Relaxed structures from a DFT study of interstitial H near the interface of SiO2 on the polar faces of 4H-SiC

They can include metastable forms and reference structures, such as a clean host or a free molecule. Learned potentials proposed many of the starting structures, and made any amorphous part.

A periodic cell (C91H9O63Si120, charge +1), relaxed in r2SCAN:
283
Lattice="11.0972 0 0 -0.4268 11.089 0 -0.8096 0.6209 25.9901" pbc="T T T"
C 4.064 4.638 0.503
C 4.934 1.638 0.641
C 3.173 7.628 0.624
C 7.962 1.044 0.73
C 0.975 5.304 0.724
C 6.161 6.866 0.697
C 8.278 9.03 0.698
C 10.852 0.114 0.757
C 1.888 2.384 0.754
C 10.016 3.055 0.777
C 7.035 3.892 0.774
C 9.185 6.069 0.811
C 0.185 8.291 0.798
C 5.305 9.818 0.778
C 2.319 10.562 0.752
Si 3.627 2.9 1.232
Si 2.756 5.856 1.169
Si 6.598 2.178 1.344
Si 5.742 5.133 1.294
Si 4.88 8.088 1.331
Si 1.897 8.821 1.339
Si 7.035 10.324 1.267
Si 1.461 0.663 1.375
Si 0.608 3.581 1.379
Si 8.739 4.32 1.388
Si -0.223 6.588 1.431
Si 7.856 7.324 1.35
Si 9.985 9.502 1.374
Si 4.035 11.044 1.357
Si 9.634 1.367 1.49
C 2.752 5.845 3.123
C 6.595 2.152 3.231
C 3.621 2.9 3.159
C 5.73 5.113 3.193
C 7.877 7.321 3.232
C 4.879 8.074 3.214
C 1.906 8.807 3.228
C 7.035 10.313 3.188
C 4.036 11.038 3.237
C 1.469 0.67 3.255
C 9.603 1.39 3.325
C 0.62 3.611 3.258
C 8.737 4.357 3.26
C -0.221 6.573 3.285
C 10.001 9.523 3.255
Si 5.311 3.388 3.839
Si 2.341 4.127 3.818
Si 4.45 6.343 3.821
Si 1.497 7.074 3.848
Si 6.593 8.573 3.834
Si 6.172 0.43 3.857
Si 3.185 1.18 3.853
Si 0.211 1.897 3.916
Si 8.299 2.634 3.887
Si 10.446 4.845 3.888
Si 7.439 5.596 3.852
Si 9.583 7.806 3.885
Si 3.607 9.308 3.862
Si 0.62 10.028 3.876
Si 8.727 10.753 3.894
C 5.313 3.382 5.742
C 2.343 4.126 5.732
C 7.442 5.597 5.745
C 4.454 6.344 5.728
C 1.493 7.074 5.746
C 6.59 8.567 5.736
C 6.17 0.418 5.753
C 3.184 1.174 5.758
C 0.201 1.898 5.792
C 8.297 2.633 5.769
C 10.443 4.851 5.769
C 9.585 7.809 5.769
C 3.608 9.305 5.758
C 0.622 10.031 5.773
C 8.724 10.756 5.777
Si 1.481 0.67 6.401
Si 9.579 1.396 6.385
Si 6.586 2.139 6.376
Si 3.613 2.894 6.383
Si 0.639 3.63 6.379
Si 8.727 4.362 6.372
Si 5.73 5.112 6.36
Si 2.763 5.845 6.38
Si -0.217 6.58 6.37
Si 7.864 7.329 6.363
Si 4.885 8.068 6.37
Si 1.907 8.799 6.387
Si 10.01 9.533 6.397
Si 7.015 10.279 6.394
Si 4.037 11.027 6.388
C 5.726 5.114 8.247
C -0.214 6.585 8.25
C 7.861 7.335 8.243
C 1.478 0.672 8.294
C 9.576 1.393 8.261
C 6.581 2.13 8.264
C 3.613 2.888 8.287
C 0.643 3.63 8.261
C 8.729 4.36 8.253
C 2.759 5.844 8.282
C 4.886 8.066 8.269
C 1.906 8.799 8.282
C 10.01 9.538 8.285
C 7.014 10.282 8.29
C 4.034 11.022 8.289
Si 6.991 3.861 8.842
Si 9.161 6.117 8.831
Si 7.873 0.92 8.917
Si 4.882 1.653 8.938
Si 1.909 2.403 8.923
Si 10.037 3.109 8.851
Si 4.034 4.611 8.917
Si 1.051 5.349 8.909
Si 6.163 6.833 8.892
Si 3.188 7.569 8.916
Si 0.197 8.304 8.903
Si 8.296 9.048 8.906
Si 5.308 9.786 8.924
Si 2.331 10.525 8.917
Si -0.665 11.268 8.91
C 10.046 3.097 10.717
C 6.981 3.852 10.699
C 9.159 6.122 10.684
C 7.875 0.924 10.834
C 1.905 2.41 10.835
C 4.037 4.612 10.832
C 1.048 5.345 10.824
C 6.164 6.831 10.797
C 3.191 7.57 10.829
C 0.192 8.298 10.799
C 8.294 9.047 10.806
C 5.308 9.784 10.835
C 2.325 10.526 10.811
C -0.67 11.276 10.807
C 4.879 1.651 10.874
Si 8.729 4.357 11.111
Si 1.47 0.676 11.415
Si 5.768 5.095 11.402
Si -0.26 6.564 11.401
Si 7.88 7.302 11.397
Si 1.894 8.802 11.424
Si 10.011 9.545 11.405
Si 7.019 10.28 11.447
Si 9.584 1.427 11.455
Si 6.603 2.166 11.457
Si 3.6 2.902 11.496
Si 0.599 3.622 11.451
Si 2.761 5.846 11.451
Si 4.899 8.06 11.471
Si 4.02 10.999 11.483
C 8.732 4.341 12.839
C 1.475 0.677 13.278
C 5.81 5.083 13.299
C -0.288 6.536 13.312
C 7.898 7.274 13.301
C 1.875 8.798 13.306
C 10.014 9.56 13.281
C 7.018 10.279 13.341
C 9.58 1.454 13.442
C 6.615 2.178 13.4
C 0.558 3.625 13.413
C 2.776 5.859 13.364
C 4.914 8.052 13.43
C 4.018 10.981 13.414
C 3.58 2.921 13.471
Si 7.635 5.443 13.814
Si 8.353 2.879 13.893
Si 10.191 4.796 13.857
Si 4.54 6.296 13.935
Si 1.416 7.075 13.898
Si 9.593 7.818 13.863
Si 0.614 10.046 13.899
Si 8.726 10.78 13.941
Si 6.169 0.427 13.972
Si 3.161 1.147 13.971
Si 0.221 1.872 13.995
Si 5.343 3.41 13.977
Si 2.241 4.189 14.007
Si 6.659 8.528 13.979
Si 3.552 9.219 14.04
C 8.719 4.408 15.165
H 1.27 7.139 15.35
O 9.538 7.951 15.5
O 6.065 0.429 15.595
O 2.96 1.04 15.61
O 5.486 3.612 15.627
O 4.706 6.13 15.589
O 6.985 8.568 15.618
O 0.674 10.215 15.552
O 8.733 10.53 15.581
O 0.426 1.664 15.667
O 1.97 4.485 15.656
O 3.313 8.943 15.667
Si 8.486 9.016 16.143
Si 1.534 0.551 16.23
H 8.692 4.451 16.251
Si 5.177 4.899 16.547
H 10.335 1.66 17.016
Si 2.454 5.186 17.006
Si 6.244 0.748 17.147
Si 3.074 8.28 17.131
O 2.403 6.768 17.168
O 7.477 1.784 17.314
O 3.851 4.568 17.465
O 6.252 5.284 17.683
O 8.754 8.979 17.714
O 1.655 0.438 17.838
O 4.917 1.484 17.75
O 4.537 8.175 17.794
O 10.064 1.645 17.947
O 6.076 10.414 17.89
H 0.527 4.312 18.069
O 2.089 9.124 18.092
O 1.456 4.504 18.285
Si 8.619 2.182 18.385
O 8.735 3.813 18.529
Si 5.573 9.068 18.648
O 8.955 6.503 18.717
Si 8.389 8.015 18.951
Si 1.475 10.352 18.957
O 6.775 8.066 19.053
Si 4.609 2.205 19.162
O 3.023 2.594 19.287
Si 5.877 5.062 19.287
O 5.484 3.504 19.451
Si 8.69 5.108 19.508
O 0.059 10.044 19.659
O 8.18 1.487 19.777
Si 1.936 3.628 19.775
H 4.822 5.954 19.754
O 4.828 9.541 19.987
O 0.519 3.015 20.192
O 7.224 5.253 20.166
O 2.504 10.705 20.181
O 4.996 1.152 20.302
O 9.041 8.614 20.286
O 9.826 4.893 20.635
Si 4.059 10.759 20.692
Si 10.089 9.714 20.831
O 2.448 4.691 20.869
Si 8.662 1.183 21.288
Si -0.529 3.627 21.325
O 9.258 11.015 21.315
O 9.517 2.5 21.732
O 1.046 6.717 21.742
O -0.23 9.042 22.079
O 7.34 0.948 22.202
Si 1.659 5.291 22.198
O 4.524 10.668 22.236
O 0.443 4.223 22.488
Si 0.191 7.655 22.767
Si 5.623 11.534 23.081
O 9.97 6.796 23.196
O 2.553 5.542 23.503
O 5.218 1.589 23.823
O 1.15 7.919 24.043
O 8.851 4.46 24.084
O 4.085 3.706 24.209
O 9.767 2.034 24.308
O 5.093 5.991 24.31
O 3.939 8.179 24.264
O 6.678 8.257 24.272
O 2.388 10.117 24.327
O 8.712 10.379 24.325
O 6.169 10.666 24.31
O 0.002 11.241 24.324
O 2.623 1.583 24.356
Si 9.591 5.883 24.475
Si 3.692 5.185 24.619
Si 4.07 2.212 24.751
Si 5.327 7.517 24.822
Si 2.449 8.565 24.77
Si 7.321 9.675 24.838
Si 1.5 11.32 24.902
Si 9.636 11.628 24.886
Si 8.803 3.125 25.043
O 7.448 2.146 25.319
O -0.088 5.678 25.279
O 8.541 6.762 25.349
H 0.997 3.015 25.649
H 6.259 4.502 25.669
H -0.646 8.867 25.692
H 4.462 10.449 25.676

A periodic cell (C91H9O63Si120, charge +1), relaxed in r2SCAN:
283
Lattice="11.0972 0 0 -0.4268 11.089 0 -0.8096 0.6209 25.9901" pbc="T T T"
C 4.051 4.636 0.499
C 4.923 1.636 0.629
C 3.159 7.617 0.614
C 10.841 0.11 0.749
C 7.951 1.036 0.73
C 1.878 2.378 0.748
C 0.962 5.299 0.723
C 6.153 6.858 0.691
C 8.267 9.025 0.695
C 2.309 10.554 0.745
C 10.005 3.05 0.769
C 7.025 3.886 0.77
C 9.169 6.062 0.823
C 0.174 8.284 0.793
C 5.294 9.812 0.772
Si 3.616 2.893 1.231
Si 2.744 5.849 1.174
Si 6.588 2.171 1.343
Si 5.735 5.127 1.296
Si 4.872 8.082 1.329
Si 1.886 8.816 1.338
Si 7.024 10.318 1.271
Si 1.451 0.657 1.372
Si 0.597 3.573 1.378
Si 8.727 4.311 1.395
Si -0.236 6.582 1.437
Si 7.845 7.321 1.357
Si 9.973 9.498 1.373
Si 4.026 11.041 1.353
Si 9.623 1.362 1.49
C 2.744 5.84 3.119
C 1.462 0.665 3.249
C 6.588 2.147 3.227
C 3.614 2.896 3.154
C 5.723 5.108 3.189
C 7.868 7.317 3.233
C 4.871 8.068 3.208
C 1.899 8.801 3.222
C 7.027 10.308 3.186
C 4.028 11.034 3.23
C 9.597 1.385 3.322
C 0.613 3.606 3.252
C 8.729 4.35 3.261
C -0.229 6.569 3.284
C 9.994 9.518 3.251
Si 5.304 3.383 3.84
Si 2.335 4.122 3.819
Si 4.443 6.338 3.823
Si 6.585 8.569 3.837
Si 6.165 0.426 3.858
Si 3.179 1.175 3.852
Si 0.205 1.892 3.917
Si 8.292 2.627 3.89
Si 10.439 4.84 3.891
Si 7.433 5.591 3.856
Si 1.491 7.069 3.85
Si 9.576 7.803 3.889
Si 3.601 9.305 3.861
Si 0.613 10.023 3.877
Si 8.721 10.748 3.896
C 6.167 0.414 5.749
C 5.31 3.378 5.739
C 2.34 4.123 5.729
C 7.439 5.593 5.744
C 4.451 6.34 5.725
C 1.491 7.071 5.744
C 6.586 8.563 5.734
C 3.181 1.17 5.754
C 0.198 1.895 5.79
C 8.294 2.628 5.768
C 10.44 4.846 5.767
C 9.582 7.805 5.768
C 3.604 9.301 5.754
C 0.619 10.027 5.769
C 8.721 10.752 5.775
Si 1.479 0.666 6.403
Si 9.577 1.393 6.388
Si 6.583 2.135 6.379
Si 3.61 2.89 6.386
Si 0.638 3.626 6.382
Si 8.725 4.358 6.375
Si 5.727 5.108 6.363
Si 2.76 5.841 6.383
Si -0.219 6.576 6.374
Si 7.862 7.325 6.366
Si 4.882 8.065 6.372
Si 1.905 8.796 6.39
Si 10.008 9.53 6.4
Si 7.013 10.276 6.396
Si 4.034 11.024 6.39
C 5.727 5.111 8.246
C -0.212 6.581 8.249
C 7.862 7.332 8.241
C 1.48 0.669 8.292
C 9.578 1.391 8.26
C 6.582 2.127 8.261
C 3.614 2.885 8.286
C 0.645 3.627 8.26
C 8.731 4.357 8.251
C 2.76 5.841 8.281
C 4.887 8.063 8.267
C 1.907 8.796 8.28
C 10.012 9.535 8.284
C 7.015 10.279 8.288
C 4.035 11.02 8.287
Si 6.993 3.858 8.844
Si 9.163 6.114 8.834
Si 7.875 0.918 8.92
Si 4.883 1.651 8.942
Si 1.911 2.401 8.928
Si 10.04 3.107 8.856
Si 4.035 4.608 8.922
Si 1.054 5.346 8.916
Si 6.165 6.831 8.894
Si 3.189 7.565 8.921
Si 0.199 8.301 8.906
Si 8.298 9.046 8.908
Si 5.31 9.783 8.925
Si 2.332 10.522 8.92
Si -0.663 11.266 8.913
C 10.054 3.096 10.719
C 6.988 3.849 10.696
C 9.165 6.12 10.684
C 7.881 0.923 10.832
C 1.911 2.409 10.837
C 4.041 4.61 10.831
C 1.055 5.343 10.828
C 6.169 6.83 10.794
C 3.196 7.568 10.829
C 0.197 8.296 10.799
C 8.299 9.045 10.804
C 5.313 9.783 10.831
C 2.33 10.524 10.81
C -0.664 11.275 10.806
C 4.883 1.65 10.872
Si 8.735 4.355 11.114
Si 1.476 0.675 11.419
Si 5.774 5.093 11.401
Si -0.254 6.562 11.408
Si 7.885 7.3 11.4
Si 1.9 8.799 11.429
Si 10.017 9.543 11.406
Si 7.024 10.279 11.448
Si 9.591 1.427 11.459
Si 6.609 2.164 11.458
Si 3.605 2.901 11.505
Si 0.608 3.622 11.466
Si 2.769 5.844 11.465
Si 4.905 8.06 11.473
Si 4.025 10.998 11.485
C 8.744 4.34 12.84
C 1.482 0.677 13.28
C 5.82 5.08 13.287
C -0.279 6.534 13.313
C 7.906 7.272 13.3
C 1.884 8.795 13.308
C 10.022 9.559 13.279
C 7.027 10.279 13.339
C 9.59 1.455 13.441
C 6.625 2.176 13.396
C 0.572 3.627 13.427
C 2.79 5.858 13.376
C 4.925 8.054 13.422
C 4.026 10.98 13.41
C 3.59 2.92 13.471
Si 7.642 5.439 13.814
Si 8.361 2.879 13.895
Si 10.201 4.794 13.867
Si 4.561 6.298 13.942
Si 1.426 7.072 13.911
Si 9.602 7.816 13.862
Si 0.624 10.044 13.9
Si 8.735 10.781 13.938
Si 6.176 0.426 13.97
Si 3.171 1.147 13.97
Si 0.231 1.875 14.005
Si 5.353 3.411 13.976
Si 6.668 8.528 13.978
Si 3.563 9.216 14.042
Si 2.258 4.192 14.052
C 8.724 4.407 15.165
H 1.269 7.142 15.36
O 9.547 7.952 15.497
O 6.068 0.424 15.591
O 2.972 1.032 15.607
O 5.513 3.619 15.615
O 4.801 6.162 15.58
O 6.996 8.572 15.617
O 0.683 10.211 15.552
O 8.742 10.533 15.577
O 0.435 1.659 15.674
O 2.026 4.469 15.681
O 3.337 8.943 15.667
Si 8.497 9.02 16.136
Si 1.546 0.548 16.226
H 8.705 4.447 16.251
Si 5.207 4.911 16.541
Si 6.245 0.75 17.143
H 10.414 1.681 17.096
Si 2.427 5.131 17.106
O 2.452 6.747 17.13
Si 3.093 8.245 17.12
O 7.47 1.798 17.301
O 3.907 4.581 17.454
O 6.313 5.263 17.672
O 8.774 8.977 17.71
O 1.672 0.425 17.835
O 4.917 1.467 17.755
O 4.553 8.183 17.805
O 6.101 10.415 17.886
O 10.032 1.484 17.966
O 2.099 9.098 18.085
O 1.516 4.573 18.34
Si 8.628 2.129 18.375
O 8.809 3.749 18.554
Si 5.597 9.07 18.644
O 9.002 6.493 18.699
Si 8.409 7.996 18.928
Si 1.504 10.337 18.938
O 6.801 8.06 19.05
Si 4.606 2.211 19.159
O 3.036 2.591 19.303
Si 5.942 5.031 19.271
O 5.527 3.483 19.452
Si 8.766 5.08 19.466
Si 1.904 3.666 19.63
O 0.089 10.031 19.664
O 8.139 1.428 19.756
H 4.914 5.94 19.769
O 4.882 9.546 20.003
O 7.307 5.209 20.145
O 0.56 2.952 20.2
O 2.528 10.671 20.172
O 5.006 1.154 20.303
O 9.081 8.579 20.273
O 9.942 4.927 20.61
Si 4.08 10.76 20.68
Si 10.088 9.725 20.796
O 2.416 4.652 20.873
H 0.212 6.331 21.024
Si 8.635 1.167 21.261
Si -0.502 3.564 21.266
O 9.251 11.007 21.306
O 9.474 2.51 21.674
O 0.877 6.604 21.703
O -0.236 9.033 22.066
O 7.34 0.937 22.21
Si 1.683 5.114 22.224
O 4.509 10.674 22.241
O 0.414 4.149 22.512
Si 0.103 7.696 22.84
Si 5.61 11.539 23.077
O 9.914 6.807 23.218
O 2.525 5.58 23.484
O 5.22 1.613 23.818
O 1.204 7.853 23.971
O 8.831 4.446 24.077
O 3.994 3.701 24.178
O 2.618 1.553 24.343
O 9.752 2.025 24.289
O 5.073 5.98 24.301
O 3.94 8.172 24.256
O 6.668 8.254 24.263
O 2.342 10.088 24.308
O 8.698 10.368 24.318
O 6.149 10.669 24.313
O -0.017 11.227 24.318
Si 9.549 5.86 24.498
Si 3.672 5.186 24.623
Si 4.053 2.208 24.739
Si 5.327 7.506 24.819
Si 2.458 8.553 24.77
Si 7.301 9.676 24.836
Si 1.482 11.306 24.898
Si 9.618 11.622 24.879
Si 8.789 3.109 25.038
O 7.44 2.13 25.317
O -0.11 5.698 25.269
O 8.498 6.74 25.357
H 0.987 3.006 25.642
H 6.255 4.496 25.665
H -0.666 8.865 25.688
H 4.458 10.445 25.67

A periodic cell (C91H9O63Si120, charge +1), relaxed in r2SCAN:
283
Lattice="11.0972 0 0 -0.4268 11.089 0 -0.8096 0.6209 25.9901" pbc="T T T"
C 4.065 4.625 0.494
C 4.932 1.625 0.632
C 3.17 7.613 0.617
C 10.851 0.104 0.743
C 7.96 1.029 0.724
C 1.889 2.372 0.742
C 0.976 5.291 0.709
C 6.159 6.853 0.685
C 8.277 9.019 0.687
C 2.319 10.548 0.74
C 10.016 3.043 0.759
C 7.035 3.88 0.76
C 9.188 6.06 0.786
C 0.185 8.281 0.786
C 5.303 9.805 0.768
Si 3.628 2.887 1.226
Si 2.758 5.842 1.164
Si 6.597 2.165 1.336
Si 5.743 5.12 1.287
Si 7.856 7.313 1.336
Si 4.879 8.076 1.323
Si 1.896 8.809 1.334
Si 7.032 10.311 1.262
Si 1.462 0.651 1.365
Si 0.609 3.567 1.368
Si 8.739 4.309 1.372
Si -0.222 6.577 1.418
Si 9.984 9.491 1.365
Si 4.035 11.032 1.35
Si 9.633 1.355 1.482
C 3.623 2.89 3.149
C 2.754 5.834 3.112
C 1.471 0.66 3.243
C 6.597 2.143 3.221
C 0.622 3.602 3.244
C 8.74 4.349 3.243
C 5.732 5.103 3.182
C 7.88 7.31 3.216
C 4.881 8.063 3.204
C 1.908 8.797 3.218
C 10.003 9.514 3.244
C 7.037 10.303 3.178
C 4.037 11.028 3.227
C 9.606 1.381 3.314
C -0.219 6.564 3.269
Si 3.188 1.17 3.846
Si 5.313 3.378 3.832
Si 2.344 4.117 3.81
Si 7.443 5.587 3.843
Si 4.452 6.333 3.814
Si 1.5 7.064 3.84
Si 6.595 8.562 3.825
Si 6.174 0.421 3.85
Si 0.214 1.888 3.907
Si 8.302 2.626 3.877
Si 10.449 4.836 3.878
Si 9.585 7.797 3.876
Si 3.61 9.299 3.855
Si 0.622 10.019 3.869
Si 8.729 10.744 3.887
C 6.174 0.411 5.742
C 3.188 1.167 5.748
C 5.317 3.375 5.732
C 2.347 4.119 5.721
C 7.447 5.59 5.733
C 4.458 6.337 5.717
C 1.497 7.067 5.735
C 6.595 8.559 5.724
C 3.612 9.298 5.749
C 0.206 1.892 5.781
C 8.302 2.627 5.757
C 10.448 4.844 5.756
C 9.589 7.801 5.758
C 0.626 10.024 5.763
C 8.729 10.75 5.767
Si 1.486 0.663 6.394
Si 9.584 1.391 6.377
Si 6.591 2.132 6.369
Si 3.617 2.887 6.377
Si 0.644 3.623 6.372
Si 8.733 4.356 6.364
Si 5.735 5.105 6.352
Si 2.767 5.838 6.373
Si -0.212 6.573 6.363
Si 7.87 7.322 6.355
Si 4.89 8.061 6.363
Si 1.912 8.793 6.381
Si 10.015 9.526 6.39
Si 7.02 10.272 6.387
Si 4.042 11.021 6.382
C 8.737 4.356 8.242
C 5.733 5.109 8.237
C -0.207 6.579 8.241
C 7.868 7.33 8.232
C 1.485 0.668 8.285
C 9.583 1.389 8.251
C 6.588 2.125 8.253
C 3.619 2.883 8.278
C 0.65 3.626 8.252
C 2.765 5.839 8.272
C 4.893 8.062 8.259
C 1.913 8.795 8.273
C 10.017 9.533 8.276
C 7.02 10.277 8.28
C 4.041 11.018 8.28
Si 10.045 3.105 8.846
Si 6.999 3.857 8.833
Si 9.168 6.112 8.824
Si 7.88 0.916 8.91
Si 4.889 1.65 8.932
Si 1.916 2.399 8.919
Si 4.04 4.607 8.912
Si 1.059 5.345 8.905
Si 6.17 6.829 8.884
Si 3.195 7.564 8.911
Si 0.204 8.299 8.897
Si 8.302 9.044 8.899
Si 5.315 9.782 8.917
Si 2.338 10.521 8.911
Si -0.658 11.264 8.903
C 10.057 3.096 10.71
C 6.992 3.849 10.687
C 9.168 6.12 10.675
C 7.885 0.922 10.823
C 1.914 2.409 10.828
C 4.045 4.609 10.822
C 1.059 5.343 10.819
C 6.173 6.83 10.785
C 3.2 7.568 10.82
C 0.2 8.296 10.79
C 8.302 9.046 10.798
C 5.316 9.784 10.826
C 2.334 10.525 10.803
C -0.661 11.274 10.798
C 4.887 1.651 10.864
Si 8.739 4.356 11.106
Si 1.479 0.675 11.41
Si 9.594 1.426 11.449
Si 6.613 2.165 11.446
Si 5.778 5.093 11.39
Si -0.251 6.562 11.397
Si 7.888 7.3 11.391
Si 1.903 8.8 11.418
Si 10.02 9.543 11.398
Si 7.026 10.28 11.442
Si 3.608 2.9 11.495
Si 0.611 3.622 11.454
Si 2.772 5.844 11.453
Si 4.908 8.06 11.463
Si 4.03 11 11.478
C 8.746 4.342 12.832
C 1.483 0.678 13.273
C 5.822 5.081 13.277
C -0.277 6.535 13.304
C 7.907 7.273 13.294
C 1.886 8.798 13.296
C 10.022 9.559 13.272
C 7.027 10.283 13.338
C 9.591 1.454 13.433
C 6.628 2.18 13.383
C 0.573 3.627 13.415
C 2.792 5.86 13.365
C 4.926 8.056 13.414
C 4.029 10.985 13.408
C 3.591 2.921 13.465
Si 7.643 5.441 13.805
Si 8.363 2.879 13.883
Si 10.205 4.795 13.856
Si 4.563 6.3 13.928
Si 1.428 7.075 13.899
Si 9.604 7.816 13.854
Si 0.625 10.044 13.89
Si 8.738 10.781 13.934
Si 6.179 0.436 13.969
Si 3.169 1.149 13.968
Si 0.231 1.875 13.995
Si 5.355 3.412 13.961
Si 2.257 4.194 14.037
Si 6.668 8.53 13.972
Si 3.564 9.223 14.028
C 8.728 4.404 15.157
H 1.266 7.15 15.347
O 9.547 7.949 15.491
O 0.677 10.209 15.541
O 6.082 0.478 15.594
O 2.961 1.033 15.605
O 5.517 3.615 15.604
O 4.808 6.162 15.567
O 6.996 8.573 15.614
O 8.745 10.531 15.575
O 0.425 1.657 15.665
O 2.015 4.478 15.664
O 3.333 8.967 15.653
Si 8.498 9.017 16.13
Si 1.534 0.544 16.223
H 8.711 4.444 16.244
Si 5.197 4.905 16.521
H 10.381 1.717 17.052
Si 2.417 5.153 17.081
O 2.466 6.764 17.093
Si 3.088 8.265 17.102
Si 6.218 0.794 17.152
O 7.429 1.859 17.361
O 3.891 4.58 17.43
O 6.28 5.249 17.685
O 8.775 8.964 17.706
O 4.875 1.492 17.756
O 4.553 8.209 17.777
O 1.214 11.5 17.831
O 10.021 1.541 17.936
O 6.089 10.455 17.882
O 2.092 9.101 18.074
O 1.501 4.626 18.317
Si 8.619 2.127 18.412
Si 5.573 9.107 18.628
O 8.809 3.746 18.708
O 8.937 6.494 18.765
Si 8.377 8.03 18.946
Si 1.473 10.321 18.936
O 6.773 8.097 19.047
Si 4.508 2.22 19.158
O 2.929 2.582 19.267
Si 5.788 5.056 19.257
O 5.399 3.513 19.479
Si 8.582 5.11 19.493
Si 1.865 3.729 19.617
H 4.767 5.996 19.7
O 0.058 10.006 19.655
O 8.171 1.38 19.776
O 4.844 9.575 19.977
O 0.438 3.104 20.13
O 7.14 5.253 20.167
O 2.483 10.665 20.179
O 4.927 1.175 20.305
O 9.037 8.592 20.297
Si 4.035 10.768 20.68
O 9.682 4.957 20.836
Si -0.997 9.688 20.83
O 2.434 4.618 20.876
Si 8.648 1.12 21.288
O 9.282 10.987 21.347
Si -0.498 3.539 21.355
H 9.67 5.665 21.535
O 9.479 2.479 21.7
O 1.036 6.659 21.723
O -0.238 8.989 22.081
O 7.335 0.908 22.208
Si 1.687 5.236 22.176
O 4.499 10.661 22.229
O 0.419 4.204 22.503
Si 0.211 7.609 22.753
O 9.971 6.677 23.102
Si 5.603 11.508 23.076
O 2.546 5.518 23.499
O 5.224 1.576 23.825
O 1.136 7.87 24.043
O 8.844 4.432 24.062
O 4.08 3.688 24.201
O 2.626 1.556 24.343
O 9.762 2.015 24.283
O 5.09 5.974 24.297
O 3.928 8.155 24.253
O 6.676 8.236 24.262
O 2.36 10.082 24.306
O 8.702 10.365 24.312
O 6.15 10.637 24.303
O -0.004 11.227 24.31
Si 9.591 5.843 24.468
Si 3.691 5.167 24.613
Si 4.068 2.195 24.745
Si 5.321 7.501 24.812
Si 2.44 8.538 24.766
Si 7.313 9.66 24.831
Si 1.496 11.299 24.891
Si 9.631 11.611 24.875
Si 8.798 3.098 25.034
O 7.45 2.12 25.309
O -0.085 5.671 25.256
O 8.558 6.756 25.316
H 1.002 3.001 25.636
H 6.255 4.488 25.656
H -0.644 8.863 25.68
H 4.46 10.436 25.666
